Relaxed structures: P63/mmc MgMoN2(0001) on I4/mmm Sr4As2O(001)

10 cells of MgMoN2(0001) on 3 of Sr4As2O(001), with [1-100] along [010]; the film is strained by −0.1% and −3.9% in the plane and +0.9% along its normal. The learned potential PET-MAD placed the film on the substrate, for up to three pairs of terminations. DFT then relaxed up to 6 Å on each side of the interface, with the rest of the substrate held and the rest of the film rigid, and the same atoms of each slab alone.

The interface (18 As, 50 Mg, 50 Mo, 100 N, 9 O and 36 Sr atoms), relaxed in r2SCAN+rVV10:
263
Lattice="4.8388 0 0 0 14.5165 0 0 0 64" pbc="T T F"
Sr 0.001 0.007 7.212
Sr 0.001 4.846 7.212
Sr 0.001 9.684 7.212
As 2.416 2.415 7.745
As 2.416 7.254 7.745
As 2.416 12.093 7.745
O 0 -0.001 9.816
O 0 4.838 9.816
O 0 9.676 9.816
Sr 2.418 0 9.942
Sr 4.836 2.42 9.944
Sr 2.418 4.838 9.942
Sr 4.836 7.259 9.944
Sr 2.418 9.677 9.942
Sr 4.836 12.098 9.944
As 2.419 2.419 12.2
As 2.419 7.258 12.2
As 2.419 12.097 12.2
Sr 0 0 12.81
Sr 0 4.839 12.81
Sr 0 9.678 12.81
Sr 2.419 2.419 15.312
Sr 2.419 7.258 15.312
Sr 2.419 12.097 15.312
As 0 0 15.922
As 0 4.839 15.922
As 0 9.678 15.922
Sr 2.419 0 18.137
Sr 0 2.419 18.137
O 2.419 2.419 18.137
Sr 2.419 4.839 18.137
Sr 0 7.258 18.137
O 2.419 7.258 18.137
Sr 2.419 9.678 18.137
Sr 0 12.097 18.137
O 2.419 12.097 18.137
As 0 0 20.352
As 0 4.839 20.352
As 0 9.678 20.352
Sr 2.419 2.419 20.961
Sr 2.419 7.258 20.961
Sr 2.419 12.097 20.961
Sr 0 0 23.463
Sr 0 4.839 23.463
Sr 0 9.678 23.463
As 2.419 2.419 24.073
As 2.419 7.258 24.073
As 2.419 12.097 24.073
O 4.838 0.007 25.962
O 4.838 9.685 26.049
Sr 2.418 4.848 26.144
Sr 4.838 2.378 26.158
Sr 0.001 7.303 26.27
Sr 2.419 9.725 26.327
Sr 0.002 12.12 26.325
Sr 2.418 14.487 26.298
O 4.836 4.838 26.363
As 2.417 2.523 28.303
As 2.423 7.037 28.452
As 2.424 12.177 28.465
Sr 0.004 4.766 28.983
Sr 4.8 0.836 29.937
Sr 4.792 9.668 29.922
Mg 2.408 13.782 30.67
Mg 2.4 2.486 30.762
Mg 2.408 5.383 30.755
Mg 2.399 8.043 30.758
Mg 2.397 11.19 30.767
N 1.629 0.882 31.758
N 4.048 2.365 31.833
N 1.58 3.887 31.834
N 1.617 9.625 31.778
N 4.036 5.276 31.852
N 1.575 6.721 31.927
N 4.03 8.195 31.87
N 4.03 11.069 31.877
N 1.579 12.53 31.93
N 4.016 13.973 31.853
Mo 3.228 0.916 33.126
Mo 0.789 2.377 33.096
Mo 3.23 3.83 33.14
Mo 0.78 5.281 33.142
Mo 0.783 8.18 33.137
Mo 0.783 11.08 33.14
Mo 0.787 13.984 33.123
Mo 3.23 6.729 33.175
Mo 3.225 9.63 33.157
Mo 3.23 12.532 33.177
N 1.598 0.927 34.411
N 4.033 2.368 34.423
N 1.596 3.814 34.426
N 1.594 9.632 34.438
N 4.03 13.997 34.445
N 4.023 5.268 34.454
N 1.593 6.732 34.458
N 4.028 8.186 34.458
N 4.028 11.079 34.46
N 1.593 12.539 34.454
Mg 4.826 0.926 35.781
Mg 2.401 2.373 35.772
Mg 4.824 3.822 35.785
Mg 2.396 5.275 35.785
Mg 4.821 6.729 35.796
Mg 2.397 8.181 35.788
Mg 4.824 9.632 35.794
Mg 2.397 11.082 35.789
Mg 4.822 12.537 35.796
Mg 2.399 13.992 35.783
N 3.2 0.922 37.13
N 0.78 2.374 37.13
N 3.2 3.826 37.13
N 0.78 5.277 37.13
N 3.2 6.729 37.13
N 0.78 8.181 37.13
N 3.2 9.632 37.13
N 0.78 11.084 37.13
N 3.2 12.536 37.13
N 0.78 13.987 37.13
Mo 1.586 0.922 38.433
Mo 4.005 2.374 38.433
Mo 1.586 3.826 38.433
Mo 4.005 5.277 38.433
Mo 1.586 6.729 38.433
Mo 4.005 8.181 38.433
Mo 1.586 9.632 38.433
Mo 4.005 11.084 38.433
Mo 1.586 12.535 38.433
Mo 4.005 13.987 38.433
N 3.199 0.921 39.734
N 0.779 2.373 39.734
N 3.199 3.825 39.734
N 0.779 5.276 39.734
N 3.199 6.728 39.734
N 0.779 8.18 39.734
N 3.199 9.631 39.734
N 0.779 11.083 39.734
N 3.199 12.535 39.734
N 0.779 13.986 39.734
Mg 4.82 0.922 41.082
Mg 2.401 2.374 41.082
Mg 4.82 3.826 41.082
Mg 2.401 5.277 41.082
Mg 4.82 6.729 41.082
Mg 2.401 8.18 41.082
Mg 4.82 9.632 41.082
Mg 2.401 11.084 41.082
Mg 4.82 12.535 41.082
Mg 2.401 13.987 41.082
N 1.603 0.923 42.432
N 4.022 2.374 42.432
N 1.603 3.826 42.432
N 4.022 5.278 42.432
N 1.603 6.729 42.432
N 4.022 8.181 42.432
N 1.603 9.633 42.432
N 4.022 11.084 42.432
N 1.603 12.536 42.432
N 4.022 13.988 42.432
Mo 3.218 0.921 43.733
Mo 0.798 2.373 43.733
Mo 3.218 3.824 43.733
Mo 0.798 5.276 43.733
Mo 3.218 6.728 43.733
Mo 0.798 8.179 43.733
Mo 3.218 9.631 43.733
Mo 0.798 11.083 43.733
Mo 3.218 12.534 43.733
Mo 0.798 13.986 43.733
N 1.604 0.921 45.034
N 4.024 2.373 45.034
N 1.604 3.825 45.034
N 4.024 5.276 45.034
N 1.604 6.728 45.034
N 4.024 8.18 45.034
N 1.604 9.631 45.034
N 4.024 11.083 45.034
N 1.604 12.535 45.034
N 4.024 13.986 45.034
Mg 4.822 0.922 46.384
Mg 2.402 2.374 46.384
Mg 4.822 3.825 46.384
Mg 2.402 5.277 46.384
Mg 4.822 6.729 46.384
Mg 2.402 8.18 46.384
Mg 4.822 9.632 46.384
Mg 2.402 11.084 46.384
Mg 4.822 12.535 46.384
Mg 2.402 13.987 46.384
N 3.2 0.922 47.732
N 0.78 2.374 47.732
N 3.2 3.826 47.732
N 0.78 5.277 47.732
N 3.2 6.729 47.732
N 0.78 8.181 47.732
N 3.2 9.632 47.732
N 0.78 11.084 47.732
N 3.2 12.536 47.732
N 0.78 13.987 47.732
Mo 1.586 0.922 49.034
Mo 4.005 2.374 49.034
Mo 1.586 3.826 49.034
Mo 4.005 5.277 49.034
Mo 1.586 6.729 49.034
Mo 4.005 8.181 49.034
Mo 1.586 9.632 49.034
Mo 4.005 11.084 49.034
Mo 1.586 12.535 49.034
Mo 4.005 13.987 49.034
N 3.199 0.921 50.336
N 0.779 2.373 50.336
N 3.199 3.825 50.336
N 0.779 5.276 50.336
N 3.199 6.728 50.336
N 0.779 8.18 50.336
N 3.199 9.631 50.336
N 0.779 11.083 50.336
N 3.199 12.535 50.336
N 0.779 13.986 50.336
Mg 4.818 0.923 51.692
Mg 2.405 2.375 51.689
Mg 4.818 3.826 51.692
Mg 2.405 5.278 51.689
Mg 4.818 6.729 51.692
Mg 2.405 8.181 51.689
Mg 4.818 9.633 51.692
Mg 2.405 11.085 51.689
Mg 4.818 12.536 51.692
Mg 2.405 13.988 51.689
N 1.615 0.922 53.004
N 4.017 2.373 53.037
N 1.615 3.825 53.004
N 4.017 5.276 53.037
N 1.615 6.728 53.004
N 4.017 8.179 53.037
N 1.615 9.632 53.004
N 4.017 11.083 53.037
N 1.615 12.535 53.004
N 4.017 13.986 53.037
Mo 3.209 0.918 54.346
Mo 0.815 2.369 54.297
Mo 3.209 3.822 54.346
Mo 0.815 5.273 54.297
Mo 3.209 6.725 54.346
Mo 0.815 8.176 54.297
Mo 3.209 9.628 54.346
Mo 0.815 11.079 54.297
Mo 3.209 12.532 54.346
Mo 0.815 13.983 54.297
N 1.597 0.919 55.545
N 1.597 3.822 55.545
N 1.597 6.726 55.545
N 1.597 9.629 55.545
N 1.597 12.532 55.545
N 4.035 2.371 55.604
N 4.035 5.274 55.604
N 4.035 8.178 55.604
N 4.035 11.081 55.604
N 4.035 13.984 55.604
Mg 0.001 0.921 56.812
Mg 0.001 3.824 56.812
Mg 0.001 6.728 56.812
Mg 0.001 9.631 56.812
Mg 0.001 12.534 56.812

The strained slab of P63/mmc MgMoN2(0001) alone (50 Mg, 50 Mo and 100 N atoms), relaxed in r2SCAN+rVV10:
200
Lattice="4.8388 0 0 0 14.5165 0 0 0 40.32" pbc="T T F"
Mg 2.404 2.384 7.124
Mg 2.404 5.287 7.124
Mg 2.404 8.191 7.124
Mg 2.404 11.094 7.124
Mg 2.404 13.997 7.124
N 1.611 0.932 8.284
N 3.994 2.384 8.349
N 1.611 3.835 8.284
N 3.994 5.287 8.349
N 1.611 6.739 8.284
N 3.994 8.19 8.349
N 1.611 9.642 8.284
N 3.994 11.094 8.349
N 1.611 12.545 8.284
N 3.994 13.997 8.349
Mo 0.773 2.384 9.538
Mo 0.773 5.287 9.538
Mo 0.773 8.191 9.538
Mo 0.773 11.094 9.538
Mo 0.773 13.997 9.538
Mo 3.219 0.932 9.589
Mo 3.219 3.835 9.589
Mo 3.219 6.739 9.589
Mo 3.219 9.642 9.589
Mo 3.219 12.545 9.589
N 1.582 0.932 10.855
N 4.024 2.384 10.882
N 1.582 3.835 10.855
N 4.024 5.287 10.882
N 1.582 6.739 10.855
N 4.024 8.191 10.882
N 1.582 9.642 10.855
N 4.024 11.094 10.882
N 1.582 12.545 10.855
N 4.024 13.997 10.882
Mg 4.814 0.932 12.209
Mg 2.387 2.384 12.199
Mg 4.814 3.836 12.209
Mg 2.387 5.287 12.199
Mg 4.814 6.739 12.209
Mg 2.387 8.191 12.199
Mg 4.814 9.642 12.209
Mg 2.387 11.094 12.199
Mg 4.814 12.545 12.209
Mg 2.387 13.997 12.199
N 3.191 0.932 13.558
N 0.772 2.384 13.558
N 3.191 3.836 13.558
N 0.772 5.287 13.558
N 3.191 6.739 13.558
N 0.772 8.191 13.558
N 3.191 9.642 13.558
N 0.772 11.094 13.558
N 3.191 12.545 13.558
N 0.772 13.997 13.558
Mo 1.577 0.932 14.86
Mo 3.996 2.384 14.86
Mo 1.577 3.835 14.86
Mo 3.996 5.287 14.86
Mo 1.577 6.739 14.86
Mo 3.996 8.19 14.86
Mo 1.577 9.642 14.86
Mo 3.996 11.094 14.86
Mo 1.577 12.545 14.86
Mo 3.996 13.997 14.86
N 3.19 0.931 16.161
N 0.77 2.383 16.161
N 3.19 3.834 16.161
N 0.77 5.286 16.161
N 3.19 6.738 16.161
N 0.77 8.19 16.161
N 3.19 9.641 16.161
N 0.77 11.093 16.161
N 3.19 12.544 16.161
N 0.77 13.996 16.161
Mg 4.811 0.932 17.509
Mg 2.392 2.384 17.509
Mg 4.811 3.835 17.509
Mg 2.392 5.287 17.509
Mg 4.811 6.739 17.509
Mg 2.392 8.19 17.509
Mg 4.811 9.642 17.509
Mg 2.392 11.094 17.509
Mg 4.811 12.545 17.509
Mg 2.392 13.997 17.509
N 1.594 0.932 18.859
N 4.013 2.384 18.859
N 1.594 3.836 18.859
N 4.013 5.287 18.859
N 1.594 6.739 18.859
N 4.013 8.191 18.859
N 1.594 9.642 18.859
N 4.013 11.094 18.859
N 1.594 12.546 18.859
N 4.013 13.997 18.859
Mo 3.209 0.931 20.16
Mo 0.789 2.383 20.16
Mo 3.209 3.834 20.16
Mo 0.789 5.286 20.16
Mo 3.209 6.738 20.16
Mo 0.789 8.189 20.16
Mo 3.209 9.641 20.16
Mo 0.789 11.092 20.16
Mo 3.209 12.544 20.16
Mo 0.789 13.996 20.16
N 1.595 0.931 21.461
N 4.015 2.383 21.461
N 1.595 3.835 21.461
N 4.015 5.286 21.461
N 1.595 6.738 21.461
N 4.015 8.19 21.461
N 1.595 9.641 21.461
N 4.015 11.093 21.461
N 1.595 12.545 21.461
N 4.015 13.996 21.461
Mg 4.813 0.932 22.811
Mg 2.393 2.384 22.811
Mg 4.813 3.835 22.811
Mg 2.393 5.287 22.811
Mg 4.813 6.738 22.811
Mg 2.393 8.19 22.811
Mg 4.813 9.642 22.811
Mg 2.393 11.093 22.811
Mg 4.813 12.545 22.811
Mg 2.393 13.997 22.811
N 3.191 0.932 24.159
N 0.772 2.384 24.159
N 3.191 3.836 24.159
N 0.772 5.287 24.159
N 3.191 6.739 24.159
N 0.772 8.191 24.159
N 3.191 9.642 24.159
N 0.772 11.094 24.159
N 3.191 12.545 24.159
N 0.772 13.997 24.159
Mo 1.577 0.932 25.462
Mo 3.996 2.384 25.462
Mo 1.577 3.835 25.462
Mo 3.996 5.287 25.462
Mo 1.577 6.739 25.462
Mo 3.996 8.19 25.462
Mo 1.577 9.642 25.462
Mo 3.996 11.094 25.462
Mo 1.577 12.545 25.462
Mo 3.996 13.997 25.462
N 3.19 0.931 26.763
N 0.77 2.383 26.763
N 3.19 3.834 26.763
N 0.77 5.286 26.763
N 3.19 6.738 26.763
N 0.77 8.19 26.763
N 3.19 9.641 26.763
N 0.77 11.093 26.763
N 3.19 12.544 26.763
N 0.77 13.996 26.763
Mg 4.809 0.933 28.12
Mg 2.396 2.385 28.116
Mg 4.809 3.836 28.12
Mg 2.396 5.288 28.116
Mg 4.809 6.739 28.12
Mg 2.396 8.191 28.116
Mg 4.809 9.643 28.12
Mg 2.396 11.095 28.116
Mg 4.809 12.546 28.12
Mg 2.396 13.998 28.116
N 1.606 0.932 29.431
N 1.606 3.835 29.431
N 1.606 6.738 29.431
N 1.606 9.642 29.431
N 1.606 12.545 29.431
N 4.008 2.382 29.464
N 4.008 5.286 29.464
N 4.008 8.189 29.464
N 4.008 11.092 29.464
N 4.008 13.996 29.464
Mo 0.806 2.379 30.724
Mo 0.806 5.283 30.724
Mo 0.806 8.186 30.724
Mo 0.806 11.089 30.724
Mo 0.806 13.992 30.724
Mo 3.2 0.928 30.773
Mo 3.2 3.832 30.773
Mo 3.2 6.735 30.773
Mo 3.2 9.638 30.773
Mo 3.2 12.541 30.773
N 1.588 0.929 31.972
N 4.027 2.381 32.031
N 1.588 3.832 31.972
N 4.027 5.284 32.031
N 1.588 6.735 31.972
N 4.027 8.187 32.031
N 1.588 9.639 31.972
N 4.027 11.091 32.031
N 1.588 12.542 31.972
N 4.027 13.994 32.031
Mg 4.831 0.931 33.239
Mg 4.831 3.834 33.239
Mg 4.831 6.737 33.239
Mg 4.831 9.641 33.239
Mg 4.831 12.544 33.239
